Relaxed structures: P-3m1 MgCl2(0001) on P-3m1 BaMg2Bi2(0001)

7 cells of MgCl2(0001) on 4 of BaMg2Bi2(0001), with [1-540] along [11-20]; the film is strained by +1.6% and +1.6% in the plane and −0.9% along its normal. The learned potential PET-MAD placed the film on the substrate, for up to three pairs of terminations. DFT then relaxed up to 6 Å on each side of the interface, with the rest of the substrate held and the rest of the film rigid, and the same atoms of each slab alone.

The interface (12 Ba, 24 Bi, 56 Cl and 52 Mg atoms), relaxed in r2SCAN+rVV10:
144
Lattice="9.721 0 0 -4.8605 8.4186 0 0 0 60.48" pbc="T T F"
Mg 2.427 1.406 7.595
Mg 7.288 1.406 7.595
Mg -0.003 5.615 7.595
Mg 4.857 5.615 7.595
Bi -0.001 2.807 8.147
Bi 4.86 2.807 8.147
Bi -2.431 7.017 8.147
Bi 2.43 7.017 8.147
Ba 0.003 0.004 10.448
Ba 4.863 0.004 10.448
Ba -2.428 4.213 10.448
Ba 2.433 4.213 10.448
Bi 2.43 1.403 12.651
Bi 7.291 1.403 12.651
Bi 0 5.612 12.651
Bi 4.861 5.612 12.651
Mg 0 2.806 13.582
Mg 4.86 2.806 13.582
Mg -2.43 7.016 13.582
Mg 2.43 7.016 13.582
Mg 2.43 1.403 15.597
Mg 7.291 1.403 15.597
Mg 0 5.612 15.597
Mg 4.861 5.612 15.597
Bi 0 2.806 16.529
Bi 4.86 2.806 16.529
Bi -2.43 7.016 16.529
Bi 2.43 7.016 16.529
Ba 0 0 18.714
Ba 4.861 0 18.714
Ba -2.43 4.209 18.714
Ba 2.43 4.209 18.714
Bi 2.43 1.403 20.899
Bi 7.291 1.403 20.899
Bi 0 5.612 20.899
Bi 4.861 5.612 20.899
Mg 0 2.806 21.83
Mg 4.86 2.806 21.83
Mg -2.43 7.016 21.83
Mg 2.43 7.016 21.83
Mg 2.43 1.403 23.845
Mg 7.291 1.403 23.845
Mg 0 5.612 23.845
Mg 4.861 5.612 23.845
Bi 0 2.806 24.777
Bi 4.86 2.806 24.777
Bi -2.43 7.016 24.777
Bi 2.43 7.016 24.777
Ba 0 0 26.938
Ba -2.426 4.208 26.936
Ba 2.428 4.214 26.937
Ba -0.006 8.415 26.936
Bi 2.419 1.415 29.205
Bi 7.281 1.397 29.208
Bi -0.009 5.614 29.225
Bi 4.869 5.613 29.211
Mg -0.018 2.797 29.817
Mg 4.854 2.807 29.772
Mg -2.435 7.037 29.819
Mg 2.44 7.008 29.797
Cl 5.663 0.758 33.001
Cl -0.536 2.011 32.971
Cl 2.904 3.197 32.995
Cl 6.39 4.378 32.991
Cl 3.549 6.805 32.987
Cl -2.644 7.942 32.975
Cl 0.131 5.585 33.086
Mg 3.601 1.178 34.325
Mg 7.062 2.38 34.316
Mg 4.293 4.781 34.323
Mg -4.738 8.39 34.303
Mg 0.835 3.593 34.391
Mg -1.954 5.966 34.389
Mg 1.497 7.194 34.403
Cl 7.779 0.396 35.676
Cl 1.518 1.553 35.67
Cl 4.987 2.78 35.68
Cl -1.272 3.952 35.717
Cl 2.238 5.187 35.727
Cl 5.66 6.393 35.674
Cl -0.593 7.609 35.724
Cl 5.684 0.773 38.771
Cl -0.565 1.975 38.771
Cl 2.907 3.178 38.771
Cl 6.379 4.381 38.771
Cl 0.13 5.583 38.771
Cl 3.601 6.786 38.771
Cl -2.648 7.989 38.771
Mg 3.601 1.174 40.115
Mg 7.073 2.377 40.115
Mg 0.824 3.579 40.115
Mg 4.296 4.782 40.115
Mg -1.954 5.984 40.115
Mg 1.518 7.187 40.115
Mg -4.731 8.39 40.115
Cl 7.766 0.372 41.459
Cl 1.517 1.575 41.459
Cl 4.989 2.777 41.459
Cl -1.26 3.98 41.459
Cl 2.211 5.183 41.459
Cl 5.683 6.385 41.459
Cl -0.566 7.588 41.459
Cl 5.684 0.773 44.562
Cl -0.565 1.975 44.562
Cl 2.907 3.178 44.562
Cl 6.379 4.381 44.562
Cl 0.13 5.583 44.562
Cl 3.601 6.786 44.562
Cl -2.648 7.989 44.562
Mg 3.601 1.174 45.906
Mg 7.073 2.377 45.906
Mg 0.824 3.579 45.906
Mg 4.296 4.782 45.906
Mg -1.954 5.984 45.906
Mg 1.518 7.187 45.906
Mg -4.731 8.39 45.906
Cl 7.766 0.372 47.25
Cl 1.517 1.575 47.25
Cl 4.989 2.777 47.25
Cl -1.26 3.98 47.25
Cl 2.211 5.183 47.25
Cl 5.683 6.385 47.25
Cl -0.566 7.588 47.25
Cl 5.681 0.769 50.337
Cl -0.568 1.971 50.337
Cl 2.904 3.174 50.337
Cl 6.376 4.377 50.337
Cl 0.127 5.579 50.337
Cl 3.599 6.782 50.337
Cl -2.651 7.985 50.337
Mg 3.597 1.17 51.679
Mg 7.069 2.373 51.679
Mg 0.819 3.575 51.679
Mg 4.291 4.778 51.679
Mg -1.958 5.981 51.679
Mg 1.514 7.183 51.679
Mg -4.736 8.386 51.679
Cl 7.765 0.369 53.035
Cl 1.516 1.572 53.035
Cl 4.987 2.775 53.035
Cl -1.262 3.977 53.035
Cl 2.21 5.18 53.035
Cl 5.682 6.383 53.035
Cl -0.567 7.585 53.035

The strained slab of P-3m1 MgCl2(0001) alone (56 Cl and 28 Mg atoms), relaxed in r2SCAN+rVV10:
84
Lattice="9.721 0 0 -4.8605 8.4186 0 0 0 33.6" pbc="T T F"
Cl 5.698 0.768 6.783
Cl -0.551 1.97 6.782
Cl 2.921 3.174 6.781
Cl 6.393 4.375 6.781
Cl 0.143 5.579 6.781
Cl 3.614 6.78 6.782
Cl -2.634 7.983 6.783
Mg 3.614 1.171 8.135
Mg 7.086 2.373 8.136
Mg 0.837 3.576 8.135
Mg 4.309 4.778 8.135
Mg -1.941 5.98 8.135
Mg 1.531 7.184 8.135
Mg -4.719 8.386 8.136
Cl 7.782 0.368 9.479
Cl 1.532 1.57 9.478
Cl 5.004 2.773 9.478
Cl -1.244 3.976 9.479
Cl 2.228 5.178 9.478
Cl 5.7 6.38 9.478
Cl -0.552 7.584 9.477
Cl 5.705 0.766 12.555
Cl -0.545 1.969 12.555
Cl 2.927 3.171 12.555
Cl 6.399 4.374 12.555
Cl 0.15 5.577 12.555
Cl 3.621 6.779 12.555
Cl -2.628 7.982 12.555
Mg 3.621 1.167 13.899
Mg 7.093 2.37 13.899
Mg 0.844 3.573 13.899
Mg 4.316 4.775 13.899
Mg -1.934 5.978 13.899
Mg 1.538 7.181 13.899
Mg -4.711 8.383 13.899
Cl 7.786 0.365 15.243
Cl 1.537 1.568 15.243
Cl 5.009 2.771 15.243
Cl -1.24 3.973 15.243
Cl 2.231 5.176 15.243
Cl 5.703 6.379 15.243
Cl -0.546 7.581 15.243
Cl 5.705 0.766 18.346
Cl -0.545 1.969 18.346
Cl 2.927 3.171 18.346
Cl 6.399 4.374 18.346
Cl 0.15 5.577 18.346
Cl 3.621 6.779 18.346
Cl -2.628 7.982 18.346
Mg 3.621 1.167 19.69
Mg 7.093 2.37 19.69
Mg 0.844 3.573 19.69
Mg 4.316 4.775 19.69
Mg -1.934 5.978 19.69
Mg 1.538 7.181 19.69
Mg -4.711 8.383 19.69
Cl 7.786 0.365 21.034
Cl 1.537 1.568 21.034
Cl 5.009 2.771 21.034
Cl -1.24 3.973 21.034
Cl 2.231 5.176 21.034
Cl 5.703 6.379 21.034
Cl -0.546 7.581 21.034
Cl 5.702 0.762 24.121
Cl -0.548 1.965 24.121
Cl 2.924 3.167 24.121
Cl 6.396 4.37 24.121
Cl 0.147 5.573 24.121
Cl 3.619 6.775 24.121
Cl -2.631 7.978 24.121
Mg 3.617 1.163 25.463
Mg 7.088 2.366 25.463
Mg 0.839 3.569 25.463
Mg 4.311 4.771 25.463
Mg -1.938 5.974 25.463
Mg 1.534 7.177 25.463
Mg -4.715 8.379 25.463
Cl 7.785 0.363 26.819
Cl 1.536 1.565 26.819
Cl 5.008 2.768 26.819
Cl -1.242 3.971 26.819
Cl 2.23 5.173 26.819
Cl 5.702 6.376 26.819
Cl -0.547 7.579 26.819
